Relaxed structures from a DFT study of these cases:
- H2O adsorbed on a full inhibitor layer of benzotriazole (bound by benzotriazole → C6H4N3* + ½ H2; 4.7 per nm²) on bare Cu(111)
- the reaction C6H4N3* + H2O → benzotriazole + OH* at a full inhibitor layer of benzotriazole (bound by benzotriazole → C6H4N3* + ½ H2; 4.7 per nm²) on bare Cu(111)

They can include metastable forms and reference structures, such as a clean host or a free molecule. Learned potentials proposed many of the starting structures, and made any amorphous part.

A slab (C42Cu108H30N21O), relaxed in r2SCAN+rVV10 with the first 54 atoms held:
202
Lattice="13.0813 0 0 -6.5407 11.3288 0 0 0 30" pbc="T T F"
Cu 2.907 0 6
Cu 7.267 0 6
Cu 11.628 0 6
Cu 0.727 1.259 6
Cu 5.087 1.259 6
Cu 9.448 1.259 6
Cu -1.454 2.518 6
Cu 2.907 2.518 6
Cu 7.267 2.518 6
Cu 0.727 3.776 6
Cu 5.087 3.776 6
Cu 9.448 3.776 6
Cu -1.454 5.035 6
Cu 2.907 5.035 6
Cu 7.267 5.035 6
Cu -3.634 6.294 6
Cu 0.727 6.294 6
Cu 5.087 6.294 6
Cu -1.454 7.553 6
Cu 2.907 7.553 6
Cu 7.267 7.553 6
Cu -3.634 8.811 6
Cu 0.727 8.811 6
Cu 5.087 8.811 6
Cu -5.814 10.07 6
Cu -1.453 10.07 6
Cu 2.907 10.07 6
Cu 1.454 0 8.056
Cu 5.814 0 8.056
Cu 10.174 0 8.056
Cu -0.727 1.259 8.056
Cu 3.634 1.259 8.056
Cu 7.994 1.259 8.056
Cu 1.454 2.518 8.056
Cu 5.814 2.518 8.056
Cu 10.174 2.518 8.056
Cu -0.727 3.776 8.056
Cu 3.634 3.776 8.056
Cu 7.994 3.776 8.056
Cu -2.907 5.035 8.056
Cu 1.454 5.035 8.056
Cu 5.814 5.035 8.056
Cu -0.727 6.294 8.056
Cu 3.634 6.294 8.056
Cu 7.994 6.294 8.056
Cu -2.907 7.553 8.056
Cu 1.454 7.553 8.056
Cu 5.814 7.553 8.056
Cu -5.087 8.811 8.056
Cu -0.727 8.811 8.056
Cu 3.634 8.811 8.056
Cu -2.907 10.07 8.056
Cu 1.454 10.07 8.056
Cu 5.814 10.07 8.056
Cu 6.531 1.24 10.109
Cu 10.918 1.246 10.111
Cu 2.176 1.26 10.105
Cu -0.009 2.484 10.117
Cu 4.367 2.513 10.124
Cu 8.699 2.512 10.098
Cu 2.174 3.773 10.057
Cu 6.532 3.757 10.084
Cu -0.025 5.037 10.139
Cu 4.386 5.009 10.138
Cu 8.74 5.019 10.088
Cu -2.193 6.257 10.082
Cu 2.157 6.3 10.108
Cu 6.527 6.3 10.106
Cu 0.001 7.528 10.103
Cu 4.326 7.512 10.12
Cu -2.214 8.791 10.093
Cu 2.164 8.794 10.148
Cu 6.533 8.774 10.078
Cu -4.357 10.05 10.117
Cu -0.001 10.061 10.085
Cu 4.325 10.065 10.117
Cu -2.213 11.325 10.113
Cu 2.174 11.304 10.069
Cu 6.529 11.31 10.094
Cu 10.913 3.74 10.163
Cu 8.724 7.535 10.155
Cu 9.454 1.25 12.037
Cu 7.296 5.039 12.03
Cu 2.92 5.052 12.046
Cu 7.228 10.007 12.049
Cu 7.298 0.05 12.108
Cu 5.043 1.139 12.12
Cu 0.716 1.187 12.135
Cu 2.932 2.642 12.088
Cu 9.387 3.668 12.134
Cu 0.721 3.763 12.071
Cu -1.486 7.527 12.051
Cu 0.603 8.725 12.123
Cu 5.064 8.781 12.067
Cu -1.482 10.039 12.068
Cu 7.249 2.53 12.154
Cu 5.148 3.799 12.237
Cu -1.459 5.048 12.225
Cu 0.698 6.214 12.222
Cu -3.606 6.284 12.161
Cu 5.1 6.276 12.193
Cu 7.242 7.518 12.171
Cu 2.927 7.586 12.209
Cu 2.861 10.08 12.203
Cu 5.052 11.212 12.157
Cu -3.697 11.312 12.193
Cu -1.411 2.52 12.252
Cu -3.58 8.84 12.252
N 2.009 0.924 13.899
N 2.465 2.213 13.908
N -2.705 5.393 13.937
N 0.616 9.492 13.934
N 1.466 10.565 13.862
N 11.726 0.414 14.016
N 5.425 1.616 13.954
N 5.911 2.895 14.004
N 9.633 4.239 13.965
N 7.741 7.868 14.042
N 11.944 1.755 14.085
N 1.344 6.407 14.089
N 2.416 7.238 14.107
N -4.226 8.612 14.13
O 5.166 6.214 14.23
H 4.303 6.494 14.559
H 5.841 6.77 14.728
N 1.796 0.457 15.107
N 5.271 1.064 15.115
H 9.372 1.467 15.075
N 0.21 9.236 15.136
C 1.594 11.014 15.146
C 2.556 2.577 15.2
N 9.275 3.875 15.151
H 3.317 4.604 15.208
C -2.59 5.77 15.25
N 7.167 7.662 15.205
N 5.197 11.147 15.174
C 6.074 3.161 15.337
N 0.899 6.108 15.277
H -1.319 7.536 15.312
C -0.96 2.028 15.403
C 2.655 7.511 15.418
C -4.068 8.911 15.443
H 6.891 5.161 15.525
H 4.329 8.917 15.487
H -0.455 4.144 15.562
H -2.297 10.164 15.589
C 8.833 0.758 15.69
C 2.979 3.765 15.804
C -1.886 6.8 15.868
C 0.812 10.155 15.947
C 2.149 1.453 15.958
C 5.658 2.003 16.029
C 6.52 4.286 16.033
C 9.783 4.812 16.004
C 3.619 8.313 16.045
C 11.968 0.799 16.087
C -0.657 3.213 16.08
C 7.936 8.302 16.127
C -3.104 9.667 16.115
C 1.693 6.779 16.154
C 8.773 0.899 17.06
C 2.987 3.788 17.178
C -1.925 6.831 17.246
C 0.761 10.307 17.333
C 2.175 1.494 17.359
C 5.643 1.949 17.424
C 6.488 4.225 17.41
C 9.73 4.87 17.399
C 3.589 8.333 17.423
C 12.036 0.738 17.483
H 9.303 1.723 17.522
C -0.595 3.132 17.454
C 7.795 8.423 17.514
C -3.252 9.77 17.478
C 1.675 6.826 17.552
H 3.328 4.678 17.69
H -1.388 7.618 17.762
C 8.04 0.011 17.873
H 1.864 0.639 17.941
H 5.301 1.062 17.937
C 2.594 2.666 17.942
H 0.176 9.632 17.946
H -0.36 4.025 18.02
H 9.188 4.123 17.964
H 6.82 5.088 17.977
C -2.655 5.893 18.004
H 6.969 7.954 18.035
H 4.306 8.95 17.953
H -2.53 10.35 18.044
H 5.366 11.126 18.004
C -0.808 1.92 18.149
C 6.055 3.075 18.101
H 0.94 6.264 18.115
C 2.635 7.602 18.167
C -4.325 9.161 18.17
H 8.033 0.169 18.945
H 2.632 2.738 19.024
H -2.656 5.977 19.085
H -0.741 1.92 19.231
H 6.043 3.085 19.185
H 2.657 7.667 19.249
H -4.389 9.282 19.246

A slab (C42Cu108H30N21O), relaxed in r2SCAN+rVV10 with the first 54 atoms held:
202
Lattice="13.0813 0 0 -6.5407 11.3288 0 0 0 30" pbc="T T F"
Cu 2.907 0 6
Cu 7.267 0 6
Cu 11.628 0 6
Cu 0.727 1.259 6
Cu 5.087 1.259 6
Cu 9.448 1.259 6
Cu -1.454 2.518 6
Cu 2.907 2.518 6
Cu 7.267 2.518 6
Cu 0.727 3.776 6
Cu 5.087 3.776 6
Cu 9.448 3.776 6
Cu -1.454 5.035 6
Cu 2.907 5.035 6
Cu 7.267 5.035 6
Cu -3.634 6.294 6
Cu 0.727 6.294 6
Cu 5.087 6.294 6
Cu -1.454 7.553 6
Cu 2.907 7.553 6
Cu 7.267 7.553 6
Cu -3.634 8.811 6
Cu 0.727 8.811 6
Cu 5.087 8.811 6
Cu -5.814 10.07 6
Cu -1.453 10.07 6
Cu 2.907 10.07 6
Cu 1.454 0 8.056
Cu 5.814 0 8.056
Cu 10.174 0 8.056
Cu -0.727 1.259 8.056
Cu 3.634 1.259 8.056
Cu 7.994 1.259 8.056
Cu 1.454 2.518 8.056
Cu 5.814 2.518 8.056
Cu 10.174 2.518 8.056
Cu -0.727 3.776 8.056
Cu 3.634 3.776 8.056
Cu 7.994 3.776 8.056
Cu -2.907 5.035 8.056
Cu 1.454 5.035 8.056
Cu 5.814 5.035 8.056
Cu -0.727 6.294 8.056
Cu 3.634 6.294 8.056
Cu 7.994 6.294 8.056
Cu -2.907 7.553 8.056
Cu 1.454 7.553 8.056
Cu 5.814 7.553 8.056
Cu -5.087 8.811 8.056
Cu -0.727 8.811 8.056
Cu 3.634 8.811 8.056
Cu -2.907 10.07 8.056
Cu 1.454 10.07 8.056
Cu 5.814 10.07 8.056
Cu 6.53 1.219 10.095
Cu 10.923 1.248 10.109
Cu 2.181 1.263 10.093
Cu -0.016 2.493 10.105
Cu 4.358 2.506 10.139
Cu 8.717 2.513 10.077
Cu 2.174 3.77 10.079
Cu 6.522 3.759 10.071
Cu -0.035 5.038 10.139
Cu 4.36 5.008 10.104
Cu 8.73 5.011 10.086
Cu -2.192 6.258 10.087
Cu 2.16 6.298 10.102
Cu 6.544 6.303 10.089
Cu -4.356 7.544 10.147
Cu -0.001 7.524 10.113
Cu 4.324 7.541 10.078
Cu -2.204 8.807 10.144
Cu 2.158 8.798 10.147
Cu 6.537 8.779 10.074
Cu -4.345 10.039 10.12
Cu -0.027 10.049 10.139
Cu 4.326 10.066 10.112
Cu -2.196 11.318 10.145
Cu 2.17 11.302 10.069
Cu 6.54 11.304 10.081
Cu 10.913 3.744 10.187
Cu 9.464 1.26 12.031
Cu 7.265 5.045 12.049
Cu 7.32 0.018 12.133
Cu 0.705 1.218 12.093
Cu 5.1 1.203 12.135
Cu 7.262 2.502 12.055
Cu 2.901 2.617 12.138
Cu 0.707 3.756 12.067
Cu 2.921 5.045 12.076
Cu 5.091 6.301 12.078
Cu 9.448 6.259 12.113
Cu -1.484 7.504 12.073
Cu 0.625 8.686 12.144
Cu 5.083 8.78 12.068
Cu 7.246 10.002 12.052
Cu 5.076 11.219 12.122
Cu -3.715 11.306 12.129
Cu 9.363 3.688 12.15
Cu 5.117 3.874 12.195
Cu 0.718 6.206 12.206
Cu 7.218 7.51 12.194
Cu 2.985 7.579 12.178
Cu -1.5 10.048 12.211
Cu 2.899 10.084 12.19
Cu -1.417 2.517 12.283
Cu -1.458 5.053 12.275
Cu -3.614 8.757 12.306
N 1.63 10.478 13.844
N 2.233 0.743 13.902
N 11.84 0.353 13.976
N 5.509 1.843 13.959
N 2.529 2.064 13.984
N 5.615 3.184 13.982
N 9.64 4.206 13.991
N -2.478 5.173 14.036
N 1.578 6.194 14.005
N 2.65 7.027 14.034
N 0.872 9.337 13.97
N 12.06 1.691 14.099
N 7.647 7.89 14.052
O -1.807 10.298 14.218
N -4.182 8.358 14.289
H -2.743 10.391 14.465
H -1.357 11.052 14.7
H 9.479 1.456 14.968
N 2.153 0.157 15.08
N 5.685 1.296 15.138
N 9.125 3.919 15.148
N 6.905 7.776 15.116
C 1.805 10.941 15.118
N 5.356 11.027 15.1
N 1.161 5.848 15.193
N 0.563 9.06 15.191
C 2.65 2.342 15.301
C 5.884 3.527 15.267
H 6.005 5.702 15.311
C 2.914 7.257 15.342
C -0.803 1.897 15.427
H 3.202 4.427 15.439
C -2.382 5.522 15.35
H 4.528 8.72 15.424
H -0.88 7.087 15.499
C 9.004 0.73 15.618
C -4.123 8.54 15.642
H -0.304 4 15.689
C 6.041 4.775 15.873
C 2.415 1.129 15.992
C 5.92 2.322 16.002
C 2.982 3.518 15.977
C 9.77 4.716 16.046
C -1.555 6.423 16.021
C 3.829 8.105 15.977
C 1.13 10.037 15.963
C 12.155 0.633 16.053
C 1.961 6.506 16.072
C -0.498 3.046 16.163
C 7.687 8.18 16.15
H -2.125 9.218 16.168
C -3.12 8.982 16.518
C 9.003 0.886 16.987
C 6.243 4.766 17.235
C 3.057 3.444 17.347
C 1.125 10.21 17.349
C 12.257 0.496 17.44
C 2.499 1.071 17.389
H 9.513 1.741 17.416
C 6.113 2.332 17.386
C 9.66 4.768 17.44
C -1.654 6.438 17.396
C 3.756 8.152 17.352
C -0.411 2.893 17.53
C 1.925 6.549 17.47
C 7.381 8.271 17.513
H 6.38 5.706 17.753
C 1.817 11.296 17.842
H 2.302 0.147 17.914
H 3.332 4.328 17.906
H 6.402 7.988 17.875
H 4.403 8.835 17.889
C -3.438 9.071 17.854
H 5.617 10.854 17.911
H 6.11 1.413 17.955
C 2.82 2.237 18.043
C 6.278 3.564 17.98
H 8.945 4.146 17.961
H 1.204 5.96 18.023
H -1.034 7.13 17.953
H 0.62 9.502 17.995
H -0.18 3.759 18.138
C -2.57 5.628 18.099
C 2.833 7.377 18.092
C -0.591 1.644 18.164
C -4.711 8.726 18.354
H -2.675 9.407 18.549
H 8.396 0.138 18.912
H 2.897 2.237 19.124
H 6.421 3.622 19.053
H -0.505 1.59 19.243
H -2.61 5.697 19.18
H 2.831 7.46 19.173
H -4.902 8.811 19.418

A slab (C42Cu108H28N21), relaxed in r2SCAN+rVV10 with the first 54 atoms held:
199
Lattice="13.0813 0 0 -6.5407 11.3288 0 0 0 30" pbc="T T F"
Cu 2.907 0 6
Cu 7.267 0 6
Cu 11.628 0 6
Cu 0.727 1.259 6
Cu 5.087 1.259 6
Cu 9.448 1.259 6
Cu -1.454 2.518 6
Cu 2.907 2.518 6
Cu 7.267 2.518 6
Cu 0.727 3.776 6
Cu 5.087 3.776 6
Cu 9.448 3.776 6
Cu -1.454 5.035 6
Cu 2.907 5.035 6
Cu 7.267 5.035 6
Cu -3.634 6.294 6
Cu 0.727 6.294 6
Cu 5.087 6.294 6
Cu -1.454 7.553 6
Cu 2.907 7.553 6
Cu 7.267 7.553 6
Cu -3.634 8.811 6
Cu 0.727 8.811 6
Cu 5.087 8.811 6
Cu -5.814 10.07 6
Cu -1.453 10.07 6
Cu 2.907 10.07 6
Cu 1.454 0 8.056
Cu 5.814 0 8.056
Cu 10.174 0 8.056
Cu -0.727 1.259 8.056
Cu 3.634 1.259 8.056
Cu 7.994 1.259 8.056
Cu 1.454 2.518 8.056
Cu 5.814 2.518 8.056
Cu 10.174 2.518 8.056
Cu -0.727 3.776 8.056
Cu 3.634 3.776 8.056
Cu 7.994 3.776 8.056
Cu -2.907 5.035 8.056
Cu 1.454 5.035 8.056
Cu 5.814 5.035 8.056
Cu -0.727 6.294 8.056
Cu 3.634 6.294 8.056
Cu 7.994 6.294 8.056
Cu -2.907 7.553 8.056
Cu 1.454 7.553 8.056
Cu 5.814 7.553 8.056
Cu -5.087 8.811 8.056
Cu -0.727 8.811 8.056
Cu 3.634 8.811 8.056
Cu -2.907 10.07 8.056
Cu 1.454 10.07 8.056
Cu 5.814 10.07 8.056
Cu 4.334 0.003 10.139
Cu 6.524 1.226 10.109
Cu 10.92 1.245 10.112
Cu 2.175 1.262 10.104
Cu -0.011 2.486 10.118
Cu 4.369 2.504 10.136
Cu 8.708 2.513 10.084
Cu 2.174 3.772 10.069
Cu 6.532 3.765 10.068
Cu -0.033 5.037 10.149
Cu 4.365 5.007 10.1
Cu 8.733 5.021 10.096
Cu -2.199 6.26 10.087
Cu 2.153 6.296 10.105
Cu 6.546 6.307 10.104
Cu 0.003 7.526 10.111
Cu 4.326 7.538 10.078
Cu -2.208 8.793 10.083
Cu 2.166 8.794 10.149
Cu 6.541 8.776 10.092
Cu -4.356 10.059 10.106
Cu 0.005 10.051 10.091
Cu 4.33 10.066 10.122
Cu 2.175 11.304 10.069
Cu 6.532 11.308 10.098
Cu 10.908 3.744 10.17
Cu 8.713 7.539 10.163
Cu 9.451 1.256 12.034
Cu 7.3 0.029 12.121
Cu 0.711 1.183 12.135
Cu 7.236 2.511 12.081
Cu 2.928 2.632 12.101
Cu 9.354 3.676 12.139
Cu 0.718 3.762 12.078
Cu 2.928 5.055 12.064
Cu 7.268 5.054 12.056
Cu 5.094 6.296 12.085
Cu -1.478 7.529 12.054
Cu 0.627 8.702 12.145
Cu 5.08 8.775 12.081
Cu -1.461 10.038 12.072
Cu 7.24 9.997 12.063
Cu 5.076 1.142 12.198
Cu -1.422 2.532 12.246
Cu 5.122 3.856 12.178
Cu -1.475 5.053 12.247
Cu 0.695 6.207 12.237
Cu -3.622 6.295 12.158
Cu 2.975 7.565 12.173
Cu -3.572 8.838 12.187
Cu 2.881 10.079 12.198
Cu 5.062 11.214 12.158
Cu -3.678 11.318 12.188
Cu 7.21 7.503 12.288
N 1.55 10.551 13.831
N 1.971 0.893 13.87
N 2.43 2.183 13.913
N 5.644 3.14 13.928
N -2.677 5.367 13.938
N 11.704 0.433 14.011
N 5.463 1.791 14.021
N 9.534 4.303 13.961
N 2.602 7.056 14.018
N -4.105 8.643 14.042
N 0.793 9.409 13.965
N 11.929 1.777 14.072
N 1.451 6.337 14.073
N 7.823 7.927 14.133
H 9.291 1.601 14.923
N 1.75 0.394 15.065
N 9.073 4.03 15.138
H 6.1 5.746 15.068
C 1.698 11.04 15.098
N 5.558 1.346 15.241
C 2.51 2.511 15.217
C 5.864 3.581 15.191
C -2.581 5.774 15.242
H 4.761 8.532 15.232
N 0.474 9.149 15.189
H -1.988 10.24 15.159
N 5.153 11.177 15.173
H 3.223 4.555 15.291
N 1.049 6.107 15.292
C 2.947 7.324 15.299
H -1.132 7.399 15.313
C -3.777 9.004 15.3
C -0.996 2.06 15.39
N 7.397 7.805 15.361
H -0.472 4.172 15.546
C 8.836 0.869 15.58
C 6.055 4.867 15.7
C 4.006 8.055 15.845
C -2.729 9.781 15.803
C 2.098 1.367 15.942
C 2.909 3.688 15.855
C -1.79 6.739 15.863
C 5.807 2.44 16.02
C 9.654 4.925 15.988
C 1.033 10.137 15.951
C 11.916 0.836 16.081
C -0.698 3.248 16.065
C 1.951 6.724 16.104
C -4.78 8.466 16.136
C 8.794 1.063 16.943
C 6.195 4.968 17.065
C 2.918 3.667 17.23
C -1.862 6.799 17.239
C 4.029 8.159 17.218
C -2.708 9.974 17.163
C 2.123 1.364 17.343
C 1.012 10.332 17.334
H 9.244 1.958 17.356
C 5.948 2.562 17.405
C -0.66 3.176 17.44
C 9.562 5.023 17.379
C 11.951 0.786 17.478
H 6.349 5.949 17.5
C 1.991 6.844 17.498
C -4.741 8.669 17.52
H -1.925 10.591 17.591
H 4.829 8.722 17.685
C 8.185 0.133 17.811
H 3.243 4.548 17.766
H -1.255 7.532 17.756
H 1.81 0.492 17.897
C 6.144 3.832 17.906
H 8.905 4.37 17.938
H 5.885 1.694 18.048
C 2.545 2.517 17.962
H -0.429 4.073 18.003
C -2.717 5.964 17.987
C 3.038 7.565 18.033
C -3.694 9.418 18.013
H 0.525 9.621 17.989
H 5.25 11.181 18.002
C -0.898 1.971 18.139
H 1.227 6.387 18.116
H 7.584 8.245 18.169
H 8.2 0.329 18.878
H 2.581 2.559 19.045
H 6.248 3.971 18.977
H -2.74 6.071 19.066
H 3.102 7.692 19.108
H -3.625 9.6 19.08
H -0.86 1.981 19.223

A slab (C36Cu108H25N18O), relaxed in r2SCAN+rVV10 with the first 54 atoms held:
188
Lattice="13.0813 0 0 -6.5407 11.3288 0 0 0 30" pbc="T T F"
Cu 2.907 0 6
Cu 7.267 0 6
Cu 11.628 0 6
Cu 0.727 1.259 6
Cu 5.087 1.259 6
Cu 9.448 1.259 6
Cu -1.454 2.518 6
Cu 2.907 2.518 6
Cu 7.267 2.518 6
Cu 0.727 3.776 6
Cu 5.087 3.776 6
Cu 9.448 3.776 6
Cu -1.454 5.035 6
Cu 2.907 5.035 6
Cu 7.267 5.035 6
Cu -3.634 6.294 6
Cu 0.727 6.294 6
Cu 5.087 6.294 6
Cu -1.454 7.553 6
Cu 2.907 7.553 6
Cu 7.267 7.553 6
Cu -3.634 8.811 6
Cu 0.727 8.811 6
Cu 5.087 8.811 6
Cu -5.814 10.07 6
Cu -1.453 10.07 6
Cu 2.907 10.07 6
Cu 1.454 0 8.056
Cu 5.814 0 8.056
Cu 10.174 0 8.056
Cu -0.727 1.259 8.056
Cu 3.634 1.259 8.056
Cu 7.994 1.259 8.056
Cu 1.454 2.518 8.056
Cu 5.814 2.518 8.056
Cu 10.174 2.518 8.056
Cu -0.727 3.776 8.056
Cu 3.634 3.776 8.056
Cu 7.994 3.776 8.056
Cu -2.907 5.035 8.056
Cu 1.454 5.035 8.056
Cu 5.814 5.035 8.056
Cu -0.727 6.294 8.056
Cu 3.634 6.294 8.056
Cu 7.994 6.294 8.056
Cu -2.907 7.553 8.056
Cu 1.454 7.553 8.056
Cu 5.814 7.553 8.056
Cu -5.087 8.811 8.056
Cu -0.727 8.811 8.056
Cu 3.634 8.811 8.056
Cu -2.907 10.07 8.056
Cu 1.454 10.07 8.056
Cu 5.814 10.07 8.056
Cu 8.729 0.002 10.097
Cu 2.185 1.233 10.121
Cu 6.533 1.245 10.121
Cu 10.91 1.247 10.142
Cu -0.015 2.495 10.089
Cu 8.71 2.512 10.089
Cu 2.186 3.73 10.109
Cu 10.89 3.74 10.115
Cu 6.519 3.752 10.088
Cu 0.005 5.037 10.098
Cu 4.349 5.003 10.089
Cu 8.729 5.027 10.125
Cu -2.211 6.276 10.078
Cu 2.158 6.295 10.116
Cu 6.522 6.299 10.083
Cu 0.011 7.527 10.121
Cu 4.314 7.547 10.078
Cu 8.687 7.529 10.125
Cu -2.199 8.784 10.084
Cu 2.168 8.811 10.149
Cu 6.523 8.783 10.078
Cu -4.35 10.032 10.1
Cu 0.012 10.058 10.086
Cu 4.339 10.086 10.141
Cu -2.178 11.326 10.116
Cu 6.541 11.306 10.075
Cu 4.343 2.488 10.172
Cu 0.721 1.215 12.081
Cu 9.496 1.262 12.117
Cu 7.241 2.542 12.111
Cu 0.713 3.768 12.071
Cu -1.476 5.045 12.084
Cu 2.884 5.007 12.075
Cu 7.235 5.078 12.054
Cu 5.046 6.294 12.065
Cu -1.46 7.494 12.071
Cu 5.052 8.805 12.084
Cu -1.458 9.996 12.072
Cu 7.264 10.001 12.054
Cu -3.639 11.193 12.13
Cu 0.753 11.311 12.107
Cu 5.11 1.137 12.197
Cu -1.441 2.613 12.189
Cu 5.052 3.853 12.163
Cu 9.445 3.852 12.189
Cu -3.625 6.282 12.217
Cu 7.125 7.548 12.195
Cu 2.954 7.56 12.167
Cu -3.593 8.735 12.172
Cu 0.634 8.725 12.152
Cu 2.934 10.106 12.213
Cu 5.137 11.256 12.189
Cu 2.842 2.522 12.258
Cu 0.669 6.203 12.269
O 8.71 2.511 13.481
N 12.31 0.642 13.934
N 5.483 3.216 13.937
N -3.907 7.447 13.882
N 1.822 10.425 13.889
N 2.756 0.376 13.982
N 5.583 1.859 13.984
N -1.057 1.975 14.004
N 2.572 7.104 14.02
N 7.826 7.694 14.032
N 0.834 9.47 13.959
N 2.6 1.726 14.084
N 1.42 6.397 14.107
H 8.608 2.465 14.441
H -1.246 7.129 14.964
N 12.713 0.136 15.074
H 10.14 0.976 15.136
N 6.032 1.419 15.129
C 5.899 3.673 15.139
H 5.74 5.843 15.069
C -3.381 7.523 15.14
N -3.516 11.112 15.108
H 4.809 8.524 15.168
N 0.415 9.248 15.161
C 2.038 10.813 15.18
C -0.825 2.34 15.285
N 1.071 6.134 15.339
C 2.988 7.324 15.288
N 7.481 7.928 15.255
C 2.797 2.009 15.398
H -1.305 4.458 15.428
H 2.62 4.16 15.609
C -2.083 7.351 15.614
C 9.465 0.397 15.748
C 6.004 4.968 15.653
C 4.08 8.031 15.804
C 6.238 2.529 15.897
C -0.986 3.562 15.948
C 3.065 0.775 16.038
C -0.39 1.17 15.957
C -4.456 7.833 15.998
C 1.148 10.062 15.975
C 2.82 3.217 16.1
C 2.034 6.696 16.123
C 6.452 5.076 16.951
C -1.901 7.507 16.973
C 9.447 0.515 17.123
C 6.678 2.659 17.22
C 4.187 8.071 17.177
C -0.085 1.202 17.324
C -0.694 3.567 17.293
C 3.365 0.719 17.404
C 3.121 3.146 17.444
H 6.546 6.061 17.392
H -0.9 7.397 17.374
C -4.256 7.995 17.371
C 1.132 10.193 17.365
C 2.168 6.738 17.516
H 10.128 1.21 17.6
H 5.011 8.617 17.621
C 6.782 3.938 17.724
H 0.266 0.315 17.835
H 6.918 1.785 17.811
H -0.802 4.492 17.848
C -2.968 7.824 17.84
H -2.956 11.099 17.88
C 2.027 11.082 17.922
C -0.247 2.407 17.971
H 3.172 4.063 18.019
C 3.25 7.429 18.021
H 8.002 8.245 18.029
H 0.448 9.609 17.968
C 3.391 1.916 18.087
H 1.447 6.25 18.161
H 7.122 4.083 18.742
H -2.766 7.937 18.899
H -0.016 2.479 19.027
H 2.057 11.209 18.998
H 3.637 1.925 19.143
H 3.385 7.496 19.094
